Relaxed crystal structures

CeTh2O6 (Immm), relaxed in r2SCAN+rVV10:
{"group": "Immm", "cell": {"a": 3.917, "b": 11.733, "c": 5.534}, "sites": [["Ce", "2a", 0, 0, 0], ["Th", "4g", 0, 0.3344, 0], ["O", "4j", 0.5, 0, 0.2452], ["O", "8l", 0, 0.1646, 0.2476]]}

CsCeO2F (P4/mmm), relaxed in r2SCAN+rVV10:
{"group": "P4/mmm", "cell": {"a": 4.368, "c": 4.822}, "sites": [["Ce", "1a", 0, 0, 0], ["Cs", "1d", 0.5, 0.5, 0.5], ["O", "2f", 0, 0.5, 0], ["F", "1b", 0, 0, 0.5]]}

RbCeO2F (P4/mmm), relaxed in r2SCAN+rVV10:
{"group": "P4/mmm", "cell": {"a": 4.34, "c": 4.727}, "sites": [["Ce", "1a", 0, 0, 0], ["Rb", "1d", 0.5, 0.5, 0.5], ["O", "2f", 0, 0.5, 0], ["F", "1b", 0, 0, 0.5]]}

CeHf2O6 (Pmmn), relaxed in r2SCAN+rVV10:
{"group": "Pmmn", "origin": 2, "cell": {"a": 3.673, "b": 10.91, "c": 5.257}, "sites": [["Ce", "2a", 0.25, 0.25, 0.2441], ["Hf", "4e", 0.25, 0.5825, 0.2518], ["O", "4e", 0.25, 0.4227, 0.4633], ["O", "4e", 0.25, 0.4248, 0.9457], ["O", "2b", 0.25, 0.75, 0.4596], ["O", "2b", 0.25, 0.75, 0.9917]]}

CeZr2O6 (Pmmn), relaxed in r2SCAN+rVV10:
{"group": "Pmmn", "origin": 2, "cell": {"a": 3.685, "b": 10.978, "c": 5.27}, "sites": [["Ce", "2a", 0.25, 0.25, 0.243], ["Zr", "4e", 0.25, 0.5825, 0.2529], ["O", "2b", 0.25, 0.75, 0.463], ["O", "2b", 0.25, 0.75, 0.9916], ["O", "4e", 0.25, 0.0763, 0.9482], ["O", "4e", 0.25, 0.0779, 0.4638]]}

RbCeO2(OH) (Pmma), relaxed in r2SCAN+rVV10:
{"group": "Pmma", "cell": {"a": 9.702, "b": 4.388, "c": 4.37}, "sites": [["Ce", "2a", 0, 0, 0], ["Rb", "2f", 0.25, 0.5, 0.5617], ["O", "2b", 0, 0.5, 0], ["O", "2c", 0, 0, 0.5], ["O", "2e", 0.25, 0, 0.0232], ["H", "2e", 0.25, 0, 0.2437]]}
